Relaxed structures from a DFT study of the reaction Hf* + GeCl4(g) → [1 Ge in Hf's place]* + HfCl4(g) at a top Hf atom (originally bonded to 6 O) on bare monoclinic HfO2(-111)

They can include metastable forms and reference structures, such as a clean host or a free molecule. Learned potentials proposed many of the starting structures, and made any amorphous part.

A slab (GeHf35O72), relaxed in r2SCAN+rVV10 with the first 36 atoms held:
108
Lattice="11.8704 0 0 -4.9449 11.0328 0 0 0 27.5" pbc="T T F"
O 7.925 3.174 6
O 2.319 6.852 6
O -3.286 10.529 6
O 10.59 0.415 6.448
O 4.985 4.093 6.448
O -0.62 7.771 6.448
O 4.385 0.5 6.553
O -1.22 4.177 6.553
O 5.045 7.855 6.553
O 8.164 0.628 6.949
Hf 9.442 2.306 6.904
O 2.559 4.306 6.949
Hf 3.837 5.984 6.904
O -3.046 7.983 6.949
Hf -1.768 9.662 6.904
O 1.771 1.988 7.136
O 8.036 5.665 7.136
O 2.431 9.343 7.136
Hf 3.791 2.556 7.16
Hf -1.815 6.234 7.16
Hf 4.451 9.911 7.16
Hf 6.25 0.095 7.445
Hf 0.579 0.316 7.425
Hf 0.645 3.773 7.445
Hf 6.844 3.994 7.425
Hf 6.91 7.45 7.445
Hf 1.239 7.671 7.425
O 5.826 2.099 7.943
O 0.221 5.776 7.943
O 6.486 9.454 7.943
O -0.571 2.208 8.154
O 5.695 5.886 8.154
O 0.089 9.564 8.154
O 8.513 3.061 8.492
O 2.908 6.738 8.492
O -2.697 10.416 8.492
O 3.749 2.88 9.138
O -1.89 6.547 9.125
O 4.389 10.238 9.127
O 6.641 0.205 9.516
O 1.038 3.849 9.487
O 7.287 7.508 9.509
O 0.229 0.259 9.713
O 6.506 3.938 9.718
O 0.869 7.61 9.718
Hf 5.508 2.033 10.048
Hf -0.14 5.712 10.043
Hf 6.127 9.374 10.042
O 4.231 0.432 10.225
Hf -0.274 2.219 10.229
O -1.386 4.101 10.203
O 4.872 7.771 10.216
Hf 5.988 5.902 10.308
Hf 0.37 9.589 10.274
Hf 8.561 3.521 10.481
Hf 2.925 7.209 10.489
O -1.586 9.029 10.542
Hf -2.668 10.884 10.491
O 9.655 1.671 10.571
O 4.042 5.335 10.578
Hf 2.763 3.751 10.738
Hf -2.846 7.437 10.738
Hf 8.373 0.076 10.753
O 1.778 1.824 11.043
O 2.399 9.17 11.016
O 8.048 5.443 11.124
O 7.288 1.991 11.337
O 1.608 5.588 11.264
O -4.006 9.301 11.262
O -1.11 6.616 11.624
O 5.153 10.236 11.64
O 4.527 2.888 11.653
O -0.192 2.715 12.187
O 6.01 6.404 12.307
O 0.336 9.985 12.302
O 3.156 7.204 12.614
O -2.411 10.946 12.618
O 2.41 3.667 12.823
O -3.226 7.414 12.786
O 2.99 10.971 12.771
O 9.164 3.561 12.96
Hf 1.405 1.759 13.298
Hf 1.966 5.664 13.317
Hf -3.66 9.386 13.328
Hf 7.655 1.932 13.447
Hf 2.014 9.091 13.365
Hf 7.697 5.518 13.485
O 0.176 0.123 13.61
Hf 4.496 3.225 13.611
Ge -0.97 3.548 13.562
O 6.575 3.77 13.597
O -0.097 5.113 13.6
Hf -1.234 6.991 13.634
Hf 5.053 10.535 13.653
O 0.862 7.382 13.782
O 5.701 1.467 13.869
Hf 5.036 7.136 13.875
O 6.337 8.805 13.886
Hf -0.559 10.824 13.879
O 3.842 5.252 14.2
O -1.797 9.02 14.241
O 3.248 1.705 14.314
O 3.868 8.972 14.316
O 9.262 1.231 14.412
O -2.449 5.747 14.518
O 0.122 2.668 14.633
O 6.499 6.259 14.838
O 0.947 9.94 14.778

A slab (GeHf35O72), relaxed in r2SCAN+rVV10 with the first 36 atoms held:
108
Lattice="11.8704 0 0 -4.9449 11.0328 0 0 0 27.5" pbc="T T F"
O 7.925 3.174 6
O 2.319 6.852 6
O -3.286 10.529 6
O 10.59 0.415 6.448
O 4.985 4.093 6.448
O -0.62 7.771 6.448
O 4.385 0.5 6.553
O -1.22 4.177 6.553
O 5.045 7.855 6.553
O 8.164 0.628 6.949
Hf 9.442 2.306 6.904
O 2.559 4.306 6.949
Hf 3.837 5.984 6.904
O -3.046 7.983 6.949
Hf -1.768 9.662 6.904
O 1.771 1.988 7.136
O 8.036 5.665 7.136
O 2.431 9.343 7.136
Hf 3.791 2.556 7.16
Hf -1.815 6.234 7.16
Hf 4.451 9.911 7.16
Hf 6.25 0.095 7.445
Hf 0.579 0.316 7.425
Hf 0.645 3.773 7.445
Hf 6.844 3.994 7.425
Hf 6.91 7.45 7.445
Hf 1.239 7.671 7.425
O 5.826 2.099 7.943
O 0.221 5.776 7.943
O 6.486 9.454 7.943
O -0.571 2.208 8.154
O 5.695 5.886 8.154
O 0.089 9.564 8.154
O 8.513 3.061 8.492
O 2.908 6.738 8.492
O -2.697 10.416 8.492
O 3.737 2.885 9.136
O -1.877 6.573 9.129
O 4.393 10.237 9.124
O 6.629 0.193 9.503
O 1.04 3.857 9.488
O 7.302 7.513 9.506
O 0.236 0.265 9.733
O 6.505 3.94 9.729
O 0.87 7.617 9.71
Hf 5.5 2.027 10.043
Hf -0.119 5.707 10.024
Hf 6.136 9.381 10.045
O 4.212 0.438 10.211
O -1.403 4.121 10.155
O 4.884 7.774 10.192
Hf -0.285 2.247 10.254
Hf 5.984 5.905 10.285
Hf 0.363 9.593 10.268
Hf 8.558 3.508 10.5
Hf 2.935 7.226 10.481
Hf -2.677 10.896 10.511
O 9.66 1.662 10.562
O 4.052 5.338 10.58
O -1.59 9.031 10.559
Hf 8.371 0.077 10.732
Hf 2.764 3.757 10.739
Hf -2.843 7.437 10.745
O 2.395 9.18 11.008
O 1.731 1.842 11.098
O 8.056 5.46 11.11
O 1.637 5.616 11.246
O 7.257 1.95 11.302
O -4.005 9.27 11.288
O 4.509 2.877 11.645
O -1.076 6.619 11.618
O 5.155 10.231 11.643
O -0.221 2.907 12.186
O 6.037 6.41 12.289
O 0.35 10.032 12.287
O 3.239 7.244 12.594
O -2.403 10.926 12.617
O 9.056 3.462 12.762
O 2.435 3.715 12.834
O -3.169 7.375 12.847
O 3.009 10.983 12.752
Hf 1.291 1.859 13.338
Hf 2.054 5.713 13.294
Hf -3.626 9.384 13.338
Hf 7.638 1.923 13.423
Hf 7.698 5.445 13.368
Hf 2.044 9.145 13.354
O 0.179 0.156 13.606
Hf 4.463 3.22 13.607
Ge -1.085 3.776 13.58
O 6.539 3.772 13.566
O 0.076 5.196 13.615
Hf -1.132 6.969 13.582
O 0.899 7.454 13.693
Hf 5.058 10.56 13.658
O 5.662 1.481 13.864
Hf 5.103 7.151 13.878
O 6.368 8.833 13.911
Hf -0.569 10.839 13.863
O -2.231 5.345 14.247
O 3.905 5.286 14.215
O -1.755 8.989 14.24
O 3.181 1.728 14.306
O 3.898 8.989 14.322
O 9.206 1.226 14.437
O -0.039 2.757 14.61
O 6.627 6.264 14.779
O 0.962 9.972 14.762

A slab (GeHf35O72), relaxed in r2SCAN+rVV10 with the first 36 atoms held:
108
Lattice="11.8704 0 0 -4.9449 11.0328 0 0 0 27.5" pbc="T T F"
O 7.925 3.174 6
O 2.319 6.852 6
O -3.286 10.529 6
O 10.59 0.415 6.448
O 4.985 4.093 6.448
O -0.62 7.771 6.448
O 4.385 0.5 6.553
O -1.22 4.177 6.553
O 5.045 7.855 6.553
O 8.164 0.628 6.949
Hf 9.442 2.306 6.904
O 2.559 4.306 6.949
Hf 3.837 5.984 6.904
O -3.046 7.983 6.949
Hf -1.768 9.662 6.904
O 1.771 1.988 7.136
O 8.036 5.665 7.136
O 2.431 9.343 7.136
Hf 3.791 2.556 7.16
Hf -1.815 6.234 7.16
Hf 4.451 9.911 7.16
Hf 6.25 0.095 7.445
Hf 0.579 0.316 7.425
Hf 0.645 3.773 7.445
Hf 6.844 3.994 7.425
Hf 6.91 7.45 7.445
Hf 1.239 7.671 7.425
O 5.826 2.099 7.943
O 0.221 5.776 7.943
O 6.486 9.454 7.943
O -0.571 2.208 8.154
O 5.695 5.886 8.154
O 0.089 9.564 8.154
O 8.513 3.061 8.492
O 2.908 6.738 8.492
O -2.697 10.416 8.492
O 3.719 2.891 9.137
O -1.852 6.595 9.13
O 4.405 10.255 9.121
O 6.619 0.168 9.482
O 1.043 3.862 9.501
O 7.311 7.541 9.497
O 0.242 0.29 9.744
O 6.486 3.943 9.744
O 0.88 7.618 9.719
Hf 5.491 2.016 10.037
Hf -0.102 5.704 10.022
Hf 6.145 9.398 10.04
O -1.408 4.126 10.141
O 4.192 0.443 10.192
O 4.895 7.785 10.184
Hf -0.314 2.289 10.292
Hf 5.99 5.922 10.264
Hf 0.37 9.594 10.266
Hf 8.526 3.527 10.513
Hf 2.946 7.235 10.482
Hf -2.678 10.901 10.51
O 9.665 1.681 10.613
O 4.054 5.349 10.579
O -1.577 9.038 10.591
Hf 8.365 0.084 10.722
Hf 2.781 3.772 10.749
Hf -2.832 7.43 10.74
O 8.057 5.524 11.022
O 2.419 9.191 11.001
O 1.684 1.862 11.151
O 7.206 1.876 11.247
O 1.65 5.62 11.268
O -3.99 9.263 11.295
O -1.05 6.569 11.637
O 5.172 10.241 11.637
O 4.51 2.882 11.652
O -0.239 3.048 12.309
O 6.056 6.353 12.287
O 0.403 10.113 12.256
O 8.687 3.526 12.575
O 3.332 7.284 12.588
O -2.376 10.932 12.626
O 3.052 11.003 12.753
O 2.465 3.744 12.857
O -3.129 7.331 12.86
Hf 1.389 1.824 13.344
Hf 7.717 5.376 13.276
Hf 2.159 5.754 13.3
Hf 2.117 9.184 13.32
Hf -3.591 9.363 13.328
Hf 7.637 1.974 13.373
O 0.921 7.528 13.438
O 0.217 0.168 13.591
Hf 4.484 3.222 13.627
Hf -1.054 6.989 13.571
Hf 5.089 10.606 13.639
O 6.469 3.787 13.718
O 5.663 1.473 13.831
Ge -0.758 3.879 13.832
Hf -0.513 10.841 13.848
Hf 5.187 7.155 13.895
O 6.413 8.849 13.899
O 0.292 5.331 14.029
O -2.087 5.162 14.11
O 3.952 5.331 14.244
O -1.699 8.944 14.209
O 9.286 1.34 14.332
O 3.208 1.714 14.331
O 3.95 9.03 14.329
O 6.734 6.274 14.743
O 0.997 9.947 14.746
O 0.198 2.739 14.754

A slab (GeHf35O72), relaxed in r2SCAN+rVV10 with the first 36 atoms held:
108
Lattice="11.8704 0 0 -4.9449 11.0328 0 0 0 27.5" pbc="T T F"
O 7.925 3.174 6
O 2.319 6.852 6
O -3.286 10.529 6
O 10.59 0.415 6.448
O 4.985 4.093 6.448
O -0.62 7.771 6.448
O 4.385 0.5 6.553
O -1.22 4.177 6.553
O 5.045 7.855 6.553
O 8.164 0.628 6.949
Hf 9.442 2.306 6.904
O 2.559 4.306 6.949
Hf 3.837 5.984 6.904
O -3.046 7.983 6.949
Hf -1.768 9.662 6.904
O 1.771 1.988 7.136
O 8.036 5.665 7.136
O 2.431 9.343 7.136
Hf 3.791 2.556 7.16
Hf -1.815 6.234 7.16
Hf 4.451 9.911 7.16
Hf 6.25 0.095 7.445
Hf 0.579 0.316 7.425
Hf 0.645 3.773 7.445
Hf 6.844 3.994 7.425
Hf 6.91 7.45 7.445
Hf 1.239 7.671 7.425
O 5.826 2.099 7.943
O 0.221 5.776 7.943
O 6.486 9.454 7.943
O -0.571 2.208 8.154
O 5.695 5.886 8.154
O 0.089 9.564 8.154
O 8.513 3.061 8.492
O 2.908 6.738 8.492
O -2.697 10.416 8.492
O 3.722 2.847 9.141
O -1.827 6.603 9.108
O 4.379 10.23 9.147
O 6.648 0.164 9.511
O 1.029 3.835 9.5
O 7.249 7.594 9.476
O 0.218 0.258 9.722
O 6.436 3.91 9.739
O 0.915 7.616 9.76
Hf 5.499 2.015 10.046
Hf 6.141 9.377 10.009
Hf -0.145 5.691 10.051
O -1.381 4.092 10.245
O 4.236 0.416 10.267
Hf -0.309 2.224 10.281
Hf 5.991 5.908 10.275
O 4.876 7.77 10.32
Hf 0.384 9.58 10.28
Hf 8.505 3.583 10.499
O 3.999 5.336 10.549
Hf 2.927 7.181 10.513
O -1.555 9.025 10.542
Hf -2.658 10.861 10.476
O 9.626 1.678 10.593
Hf 2.767 3.732 10.743
O 8.047 5.576 10.698
Hf -2.851 7.413 10.705
Hf 8.371 0.085 10.804
O 1.773 1.791 11.055
O 2.457 9.191 11.136
O 7.218 1.897 11.302
O 1.569 5.533 11.31
O -3.975 9.282 11.254
O -1.124 6.565 11.644
O 5.199 10.252 11.629
O 4.542 2.923 11.664
O -0.252 2.521 12.333
O 0.385 9.914 12.322
O 5.988 6.147 12.352
O 8.492 3.804 12.558
O 3.071 7.137 12.648
O -2.383 10.873 12.632
O 2.393 3.582 12.833
O 8.583 7.277 12.765
O 8.168 0.089 12.973
Hf 1.518 1.646 13.292
Hf 7.635 2.136 13.346
Hf -3.619 9.287 13.298
Hf 1.878 5.552 13.36
Hf 2.005 9.002 13.385
Hf 4.473 3.164 13.646
O 6.291 8.699 13.625
Hf 5.177 10.419 13.574
O 0.23 0.005 13.743
O 5.698 1.397 13.663
Hf 7.589 5.464 13.652
Hf -1.299 6.844 13.658
O -0.206 4.889 13.762
Hf 4.946 7.044 13.838
O 0.803 7.284 13.815
Ge -0.84 3.173 13.906
Hf -0.501 10.791 13.872
O 6.443 3.717 14.048
O 9.605 2.1 14.216
O 3.749 5.214 14.22
O -1.791 8.878 14.193
O 3.901 8.936 14.292
O 3.311 1.617 14.354
O 9.309 5.694 14.625
O 0.513 2.514 14.804
O 0.968 9.893 14.804
O 6.36 6.317 14.94
